Relaxed structures from a DFT study of dicobalt hexacarbonyl tert-butylacetylene adsorbed on TiN(111), with a full layer of NH in the places of the next N

They can include metastable forms and reference structures, such as a clean host or a free molecule. Learned potentials proposed many of the starting structures, and made any amorphous part.

A slab (C12Co2H29N76O25Ti76, net moment 0.5 μB), relaxed in r2SCAN+rVV10 with the first 76 atoms held:
220
Lattice="13.0203 0 0 -6.5102 11.2759 0 0 0 34" pbc="T T F"
O 1.713 0.198 5
O 6.853 0.791 5
O 11.992 1.385 5
O 4.112 1.978 5
O 9.251 2.572 5
O 1.371 3.165 5
O 6.51 3.759 5
O -1.371 4.352 5
O 3.769 4.946 5
O 8.909 5.539 5
O 1.028 6.133 5
O 6.168 6.726 5
O -1.713 7.319 5
O 3.426 7.913 5
O -4.454 8.506 5
O 0.685 9.1 5
O 5.825 9.693 5
O -2.056 10.287 5
O 3.084 10.88 5
Ti 3.426 0.396 5.95
Ti 8.566 0.989 5.95
Ti 0.685 1.583 5.95
Ti 5.825 2.176 5.95
Ti 10.964 2.769 5.95
Ti 3.084 3.363 5.95
Ti 8.223 3.957 5.95
Ti 0.343 4.55 5.95
Ti 5.482 5.143 5.95
Ti -2.398 5.737 5.95
Ti 2.741 6.33 5.95
Ti 7.881 6.924 5.95
Ti 0 7.517 5.95
Ti 5.14 8.111 5.95
Ti -2.741 8.704 5.95
Ti 2.398 9.298 5.95
Ti -5.482 9.891 5.95
Ti -0.343 10.485 5.95
Ti 4.797 11.078 5.95
N 0 0 7.17
N 5.14 0.594 7.17
N 10.279 1.187 7.17
N 2.398 1.78 7.17
N 7.538 2.374 7.17
N -0.343 2.967 7.17
N 4.797 3.561 7.17
N 9.937 4.154 7.17
N 2.056 4.748 7.17
N 7.195 5.341 7.17
N -0.685 5.935 7.17
N 4.454 6.528 7.17
N -3.426 7.122 7.17
N 1.713 7.715 7.17
N 6.853 8.309 7.17
N -1.028 8.902 7.17
N 4.112 9.495 7.17
N -3.769 10.089 7.17
N 1.371 10.682 7.17
Ti 1.713 0.198 8.389
Ti 6.853 0.791 8.389
Ti 11.992 1.385 8.389
Ti 4.112 1.978 8.389
Ti 9.251 2.572 8.389
Ti 1.371 3.165 8.389
Ti 6.51 3.759 8.389
Ti -1.371 4.352 8.389
Ti 3.769 4.946 8.389
Ti 8.909 5.539 8.389
Ti 1.028 6.133 8.389
Ti 6.168 6.726 8.389
Ti -1.713 7.319 8.389
Ti 3.426 7.913 8.389
Ti -4.454 8.506 8.389
Ti 0.685 9.1 8.389
Ti 5.825 9.693 8.389
Ti -2.056 10.287 8.389
Ti 3.084 10.88 8.389
N 3.427 0.396 9.608
N 8.567 0.989 9.61
N 0.685 1.583 9.61
N 5.826 2.177 9.609
N 10.965 2.769 9.61
N 3.085 3.364 9.609
N 8.224 3.957 9.61
N 0.344 4.55 9.609
N 5.483 5.144 9.61
N -2.398 5.737 9.609
N 2.742 6.331 9.609
N 7.882 6.923 9.609
N 0.001 7.518 9.609
N 5.14 8.111 9.61
N -2.74 8.704 9.608
N 2.399 9.298 9.61
N -5.481 9.891 9.609
N -0.342 10.484 9.609
N 4.798 11.079 9.61
Ti 0.002 0.001 10.833
Ti 5.144 0.594 10.829
Ti 10.282 1.187 10.836
Ti 2.403 1.781 10.825
Ti 7.539 2.375 10.831
Ti -0.34 2.967 10.832
Ti 4.8 3.562 10.83
Ti 9.937 4.154 10.829
Ti 2.06 4.75 10.827
Ti 7.197 5.341 10.832
Ti -0.683 5.936 10.826
Ti 4.458 6.528 10.829
Ti -3.426 7.123 10.83
Ti 1.716 7.714 10.831
Ti 6.856 8.308 10.828
Ti -1.026 8.901 10.829
Ti 4.113 9.495 10.829
Ti -3.765 10.088 10.828
Ti 1.371 10.681 10.829
N 1.714 0.2 12.047
N 6.851 0.792 12.049
N 4.112 1.979 12.047
N 1.373 3.164 12.046
N -1.37 4.352 12.047
N 3.771 4.947 12.05
N 1.03 6.135 12.048
N -1.711 7.321 12.048
N 3.427 7.914 12.05
N -4.453 8.505 12.05
N 5.825 9.693 12.047
N -2.055 10.286 12.048
N 11.994 1.385 12.059
N 9.253 2.575 12.052
N 6.51 3.759 12.053
N 8.909 5.538 12.05
N 6.169 6.724 12.05
N 0.686 9.101 12.051
N 3.085 10.878 12.051
Ti 3.422 0.396 13.28
Ti 8.558 0.99 13.274
Ti 0.686 1.583 13.296
Ti 5.82 2.177 13.288
Ti 10.968 2.773 13.296
Ti 3.08 3.363 13.28
Ti 8.227 3.954 13.292
Ti 0.348 4.562 13.276
Ti 5.483 5.142 13.291
Ti -2.395 5.738 13.278
Ti 2.745 6.333 13.288
Ti 7.884 6.922 13.289
Ti 0.002 7.522 13.286
Ti 5.143 8.11 13.279
Ti -2.741 8.703 13.287
Ti 2.402 9.303 13.291
Ti -5.476 9.882 13.277
Ti -0.347 10.487 13.286
Ti 4.801 11.076 13.295
N 10.273 1.186 14.343
N -0.336 2.978 14.347
N 2.056 4.75 14.346
N -0.682 5.937 14.345
N 6.855 8.308 14.348
N -3.769 10.088 14.347
N -6.503 11.268 14.349
N 5.136 0.593 14.353
N 2.398 1.78 14.351
N 7.537 2.371 14.352
N 4.794 3.559 14.354
N 9.941 4.155 14.356
N 7.198 5.34 14.357
N 4.456 6.529 14.354
N -3.422 7.118 14.352
N 1.716 7.718 14.353
N -1.028 8.903 14.355
N 4.114 9.496 14.355
N 1.37 10.685 14.352
H 5.102 0.589 15.368
H 10.187 1.167 15.352
H 2.438 1.782 15.366
H 7.514 2.364 15.366
H -0.268 3.079 15.356
H 4.759 3.554 15.369
H 9.962 4.203 15.37
H 2.087 4.72 15.36
H 7.199 5.342 15.372
H -0.711 5.934 15.36
H 4.468 6.546 15.369
H -3.404 7.104 15.367
H 1.72 7.706 15.368
H 6.829 8.303 15.363
H -1.034 8.897 15.37
H 4.147 9.449 15.368
H -3.75 10.117 15.361
H 1.35 10.682 15.367
H -6.422 11.189 15.359
H 12.004 1.409 16.038
H 9.211 2.435 16.865
H 2.953 11.105 16.97
C 12.027 1.424 17.115
O 2.622 0.121 17.432
O 2.319 3.398 17.398
O -1.708 5.18 17.414
O 5.514 8.903 17.415
C 1.545 0.171 17.833
C 1.27 3.147 17.797
C -1.202 4.221 17.803
C 5.828 9.935 17.819
C 9.044 2.404 17.946
C 2.773 11.191 18.046
H 7.974 2.28 18.13
C 11.265 1.368 18.201
H 1.696 11.125 18.225
Co 12.892 0.219 18.402
Co -0.361 2.792 18.378
H 9.35 3.363 18.367
H 3.251 10.344 18.54
C 9.821 1.246 18.594
C 9.632 1.289 20.108
C -0.359 3.04 20.141
C 6.406 11.257 20.167
H 8.573 1.188 20.359
H 9.99 2.234 20.519
H 10.175 0.477 20.592
O -0.363 3.215 21.271
O 6.417 11.085 21.298

A slab (C12Co2H29N76O25Ti76, net moment 0.3 μB), relaxed in rev-vdW-DF2 with the first 76 atoms held:
220
Lattice="13.0385 0 0 -6.5193 11.2917 0 0 0 34.0476" pbc="T T F"
O 1.715 0.198 5.007
O 6.863 0.792 5.007
O 12.009 1.387 5.007
O 4.118 1.981 5.007
O 9.264 2.576 5.007
O 1.373 3.169 5.007
O 6.519 3.764 5.007
O -1.373 4.358 5.007
O 3.774 4.953 5.007
O 8.921 5.547 5.007
O 1.029 6.142 5.007
O 6.177 6.735 5.007
O -1.715 7.329 5.007
O 3.431 7.924 5.007
O -4.46 8.518 5.007
O 0.686 9.113 5.007
O 5.833 9.707 5.007
O -2.059 10.301 5.007
O 3.088 10.895 5.007
Ti 3.431 0.397 5.958
Ti 8.578 0.99 5.958
Ti 0.686 1.585 5.958
Ti 5.833 2.179 5.958
Ti 10.979 2.773 5.958
Ti 3.088 3.368 5.958
Ti 8.234 3.962 5.958
Ti 0.344 4.556 5.958
Ti 5.49 5.15 5.958
Ti -2.401 5.745 5.958
Ti 2.745 6.339 5.958
Ti 7.892 6.934 5.958
Ti 0 7.527 5.958
Ti 5.147 8.122 5.958
Ti -2.745 8.716 5.958
Ti 2.401 9.311 5.958
Ti -5.49 9.905 5.958
Ti -0.344 10.5 5.958
Ti 4.804 11.094 5.958
N 0 0 7.18
N 5.147 0.595 7.18
N 10.293 1.189 7.18
N 2.401 1.782 7.18
N 7.549 2.377 7.18
N -0.344 2.971 7.18
N 4.804 3.566 7.18
N 9.951 4.16 7.18
N 2.059 4.755 7.18
N 7.205 5.348 7.18
N -0.686 5.943 7.18
N 4.46 6.537 7.18
N -3.431 7.132 7.18
N 1.715 7.726 7.18
N 6.863 8.321 7.18
N -1.029 8.915 7.18
N 4.118 9.508 7.18
N -3.774 10.103 7.18
N 1.373 10.697 7.18
Ti 1.715 0.198 8.401
Ti 6.863 0.792 8.401
Ti 12.009 1.387 8.401
Ti 4.118 1.981 8.401
Ti 9.264 2.576 8.401
Ti 1.373 3.169 8.401
Ti 6.519 3.764 8.401
Ti -1.373 4.358 8.401
Ti 3.774 4.953 8.401
Ti 8.921 5.547 8.401
Ti 1.029 6.142 8.401
Ti 6.177 6.735 8.401
Ti -1.715 7.329 8.401
Ti 3.431 7.924 8.401
Ti -4.46 8.518 8.401
Ti 0.686 9.113 8.401
Ti 5.833 9.707 8.401
Ti -2.059 10.301 8.401
Ti 3.088 10.895 8.401
N 3.432 0.396 9.622
N 8.579 0.991 9.624
N 0.686 1.585 9.623
N 5.834 2.18 9.622
N 10.981 2.773 9.624
N 3.089 3.368 9.622
N 8.235 3.962 9.623
N 0.344 4.556 9.622
N 5.491 5.151 9.623
N -2.401 5.744 9.622
N 2.746 6.34 9.622
N 7.893 6.933 9.622
N 0.001 7.529 9.622
N 5.147 8.122 9.623
N -2.743 8.716 9.622
N 2.402 9.311 9.623
N -5.489 9.905 9.622
N -0.343 10.499 9.622
N 4.804 11.094 9.624
Ti 0.002 0.001 10.85
Ti 5.151 0.595 10.845
Ti 2.406 1.783 10.842
Ti 7.549 2.378 10.847
Ti -0.341 2.971 10.85
Ti 4.806 3.567 10.846
Ti 9.951 4.16 10.846
Ti 2.062 4.756 10.844
Ti 7.207 5.349 10.848
Ti -0.685 5.944 10.843
Ti 4.463 6.537 10.845
Ti -3.431 7.133 10.846
Ti 1.718 7.725 10.848
Ti 6.865 8.319 10.844
Ti -1.027 8.914 10.845
Ti 4.118 9.509 10.846
Ti -3.77 10.102 10.844
Ti 1.373 10.696 10.846
Ti 10.296 1.189 10.853
N 1.717 0.2 12.063
N 6.861 0.792 12.065
N 12.011 1.387 12.076
N 4.118 1.981 12.063
N 9.266 2.578 12.068
N 1.375 3.168 12.063
N 6.519 3.764 12.069
N -1.372 4.358 12.064
N 3.776 4.954 12.066
N 8.921 5.545 12.066
N 1.032 6.143 12.065
N 6.178 6.733 12.066
N -1.713 7.331 12.064
N 3.432 7.924 12.066
N -4.459 8.516 12.065
N 0.687 9.113 12.067
N 5.833 9.706 12.064
N -2.058 10.3 12.064
N 3.09 10.893 12.068
Ti 3.427 0.395 13.294
Ti 8.571 0.99 13.29
Ti 0.688 1.585 13.312
Ti 5.828 2.179 13.302
Ti 10.983 2.776 13.311
Ti 3.085 3.368 13.294
Ti 8.238 3.959 13.305
Ti 0.349 4.569 13.291
Ti 5.491 5.149 13.305
Ti -2.397 5.745 13.292
Ti 2.75 6.342 13.303
Ti 7.896 6.93 13.302
Ti 0.003 7.532 13.301
Ti 5.152 8.121 13.292
Ti -2.744 8.714 13.3
Ti 2.405 9.316 13.305
Ti -5.482 9.894 13.29
Ti -0.347 10.501 13.3
Ti 4.808 11.091 13.312
N 5.143 0.594 14.38
N 10.288 1.187 14.371
N 2.401 1.782 14.378
N 7.548 2.374 14.379
N -0.337 2.981 14.376
N 4.801 3.563 14.38
N 9.954 4.159 14.382
N 2.059 4.756 14.373
N 7.208 5.347 14.383
N -0.683 5.944 14.373
N 4.463 6.538 14.381
N -3.427 7.128 14.378
N 1.719 7.729 14.381
N 6.865 8.318 14.373
N -1.029 8.915 14.381
N 4.121 9.509 14.382
N -3.774 10.101 14.373
N 1.372 10.7 14.378
N -6.512 11.283 14.376
H 5.113 0.589 15.404
H 10.207 1.175 15.391
H 2.446 1.786 15.401
H 7.526 2.37 15.402
H -0.274 3.083 15.393
H 4.772 3.561 15.405
H 9.968 4.208 15.405
H 2.091 4.734 15.397
H 7.208 5.35 15.407
H -0.711 5.946 15.397
H 4.475 6.551 15.405
H -3.413 7.117 15.402
H 1.721 7.717 15.405
H 6.843 8.306 15.397
H -1.035 8.911 15.405
H 4.147 9.459 15.405
H -3.749 10.123 15.396
H 1.35 10.695 15.402
H -6.422 11.192 15.392
H 12.056 1.384 16.126
H 9.218 2.371 16.99
H 3.006 11.056 16.985
C 12.072 1.386 17.212
O 2.703 0.12 17.531
O 2.308 3.465 17.527
O -1.743 5.136 17.518
O 5.667 8.849 17.515
C 1.618 0.167 17.932
C 1.264 3.169 17.93
C -1.232 4.176 17.92
C 5.943 9.9 17.918
C 9.051 2.291 18.076
C 2.825 11.09 18.072
H 1.742 10.993 18.248
C 11.301 1.293 18.298
H 7.975 2.133 18.252
Co -0.07 0.193 18.505
Co -0.371 2.752 18.505
H 9.334 3.246 18.54
H 3.323 10.226 18.532
C 9.855 1.121 18.68
C 9.658 1.094 20.199
C -0.392 3.016 20.279
C 6.488 11.223 20.279
H 8.592 0.971 20.442
H 10.211 0.261 20.654
H 10.006 2.03 20.659
O -0.408 3.21 21.414
O 6.514 11.03 21.415

A slab (C12Co2H29N76O25Ti76, net moment 0.4 μB), relaxed in vdW-DF2 with the first 76 atoms held:
220
Lattice="13.3432 0 0 -6.6716 11.5556 0 0 0 34.8432" pbc="T T F"
O 1.756 0.203 5.124
O 7.023 0.811 5.124
O 12.289 1.419 5.124
O 4.214 2.027 5.124
O 9.48 2.636 5.124
O 1.405 3.243 5.124
O 6.671 3.852 5.124
O -1.405 4.46 5.124
O 3.862 5.069 5.124
O 9.13 5.676 5.124
O 1.054 6.285 5.124
O 6.321 6.893 5.124
O -1.756 7.5 5.124
O 3.511 8.109 5.124
O -4.564 8.717 5.124
O 0.702 9.326 5.124
O 5.97 9.933 5.124
O -2.107 10.542 5.124
O 3.16 11.15 5.124
Ti 3.511 0.406 6.098
Ti 8.778 1.014 6.098
Ti 0.702 1.622 6.098
Ti 5.97 2.23 6.098
Ti 11.236 2.838 6.098
Ti 3.16 3.446 6.098
Ti 8.427 4.055 6.098
Ti 0.351 4.663 6.098
Ti 5.618 5.271 6.098
Ti -2.457 5.879 6.098
Ti 2.809 6.487 6.098
Ti 8.076 7.096 6.098
Ti 0 7.703 6.098
Ti 5.267 8.312 6.098
Ti -2.809 8.92 6.098
Ti 2.458 9.529 6.098
Ti -5.618 10.136 6.098
Ti -0.352 10.745 6.098
Ti 4.916 11.353 6.098
N 0 0 7.348
N 5.268 0.609 7.348
N 10.534 1.216 7.348
N 2.458 1.824 7.348
N 7.725 2.433 7.348
N -0.352 3.041 7.348
N 4.916 3.649 7.348
N 10.183 4.257 7.348
N 2.107 4.866 7.348
N 7.373 5.473 7.348
N -0.702 6.082 7.348
N 4.564 6.69 7.348
N -3.511 7.299 7.348
N 1.756 7.906 7.348
N 7.023 8.515 7.348
N -1.054 9.123 7.348
N 4.214 9.73 7.348
N -3.862 10.339 7.348
N 1.405 10.947 7.348
Ti 1.756 0.203 8.597
Ti 7.023 0.811 8.597
Ti 12.289 1.419 8.597
Ti 4.214 2.027 8.597
Ti 9.48 2.636 8.597
Ti 1.405 3.243 8.597
Ti 6.671 3.852 8.597
Ti -1.405 4.46 8.597
Ti 3.862 5.069 8.597
Ti 9.13 5.676 8.597
Ti 1.054 6.285 8.597
Ti 6.321 6.893 8.597
Ti -1.756 7.5 8.597
Ti 3.511 8.109 8.597
Ti -4.564 8.717 8.597
Ti 0.702 9.326 8.597
Ti 5.97 9.933 8.597
Ti -2.107 10.542 8.597
Ti 3.16 11.15 8.597
N 3.512 0.405 9.846
N 8.778 1.014 9.847
N 0.702 1.622 9.847
N 5.969 2.23 9.846
N 11.237 2.838 9.847
N 3.161 3.447 9.846
N 8.427 4.055 9.847
N 0.352 4.663 9.846
N 5.619 5.271 9.847
N -2.458 5.879 9.847
N 2.81 6.488 9.846
N 8.077 7.095 9.846
N 0.001 7.704 9.847
N 5.267 8.312 9.847
N -2.808 8.919 9.846
N 2.458 9.528 9.847
N -5.618 10.136 9.846
N -0.351 10.744 9.847
N 4.916 11.353 9.847
Ti 0.001 0.001 11.102
Ti 5.272 0.609 11.099
Ti 10.535 1.216 11.103
Ti 2.461 1.825 11.094
Ti 7.724 2.434 11.1
Ti -0.35 3.041 11.102
Ti 4.918 3.65 11.099
Ti 10.182 4.256 11.098
Ti 2.109 4.867 11.097
Ti 7.374 5.474 11.101
Ti -0.702 6.083 11.096
Ti 4.566 6.689 11.098
Ti -3.512 7.3 11.1
Ti 1.757 7.904 11.102
Ti 7.024 8.513 11.097
Ti -1.053 9.122 11.099
Ti 4.213 9.731 11.098
Ti -3.859 10.339 11.097
Ti 1.404 10.944 11.098
N 1.757 0.204 12.341
N 7.02 0.811 12.345
N 4.214 2.027 12.342
N 9.481 2.638 12.345
N 1.406 3.243 12.341
N 6.671 3.852 12.348
N -1.405 4.46 12.342
N 3.864 5.07 12.345
N 9.129 5.675 12.345
N 1.055 6.286 12.345
N 6.321 6.891 12.345
N -1.754 7.502 12.344
N 3.512 8.109 12.345
N -4.564 8.715 12.345
N 0.702 9.326 12.347
N 5.969 9.933 12.342
N -2.106 10.541 12.344
N 3.161 11.147 12.345
N 12.291 1.419 12.351
Ti 3.507 0.405 13.61
Ti 8.77 1.013 13.602
Ti 0.704 1.622 13.624
Ti 5.964 2.23 13.622
Ti 11.238 2.841 13.623
Ti 3.156 3.446 13.61
Ti 8.43 4.052 13.621
Ti 0.356 4.675 13.61
Ti 5.618 5.269 13.622
Ti -2.455 5.879 13.608
Ti 2.813 6.489 13.622
Ti 8.078 7.093 13.622
Ti 0.001 7.707 13.619
Ti 5.27 8.311 13.608
Ti -2.81 8.918 13.62
Ti 2.46 9.534 13.622
Ti -5.612 10.127 13.608
Ti -0.356 10.746 13.618
Ti 4.919 11.351 13.624
N 5.263 0.608 14.693
N 10.527 1.215 14.681
N 2.457 1.824 14.69
N 7.724 2.43 14.692
N -0.346 3.049 14.685
N 4.912 3.647 14.694
N 10.186 4.256 14.694
N 2.107 4.866 14.687
N 7.375 5.473 14.696
N -0.701 6.082 14.688
N 4.566 6.691 14.694
N -3.508 7.294 14.692
N 1.758 7.909 14.694
N 7.024 8.513 14.688
N -1.054 9.123 14.696
N 4.216 9.732 14.694
N -3.863 10.338 14.687
N 1.404 10.949 14.692
N -6.665 11.548 14.685
H 5.235 0.604 15.713
H 10.454 1.205 15.695
H 2.494 1.828 15.709
H 7.716 2.426 15.712
H -0.302 3.118 15.701
H 4.885 3.646 15.714
H 10.2 4.297 15.713
H 2.131 4.839 15.706
H 7.375 5.475 15.716
H -0.73 6.078 15.707
H 4.577 6.706 15.714
H -3.494 7.281 15.712
H 1.76 7.9 15.714
H 6.998 8.509 15.707
H -1.059 9.12 15.715
H 4.241 9.692 15.713
H -3.847 10.365 15.706
H 1.395 10.95 15.712
H -6.604 11.488 15.7
H 12.268 1.411 16.576
H 3.033 11.341 17.444
H 9.395 2.4 17.451
C 12.303 1.415 17.649
O 5.749 9.078 17.85
O 2.705 0.126 17.853
O 2.302 3.535 17.852
O -1.83 5.228 17.852
C 1.633 0.156 18.293
C 1.266 3.258 18.294
C -1.303 4.295 18.298
C 6.045 10.107 18.297
C 9.259 2.329 18.535
C 2.884 11.371 18.528
C 11.543 1.324 18.728
H 8.196 2.173 18.74
H 1.814 11.276 18.732
Co -0.082 0.165 18.923
Co -0.4 2.851 18.925
H 9.553 3.281 18.98
H 3.391 10.511 18.967
C 10.088 1.151 19.131
C 9.908 1.125 20.668
C -0.399 3.117 20.748
C 6.653 11.462 20.747
H 8.853 1.001 20.922
H 10.465 0.299 21.113
H 10.259 2.056 21.119
O -0.405 3.296 21.887
O 6.69 11.287 21.885
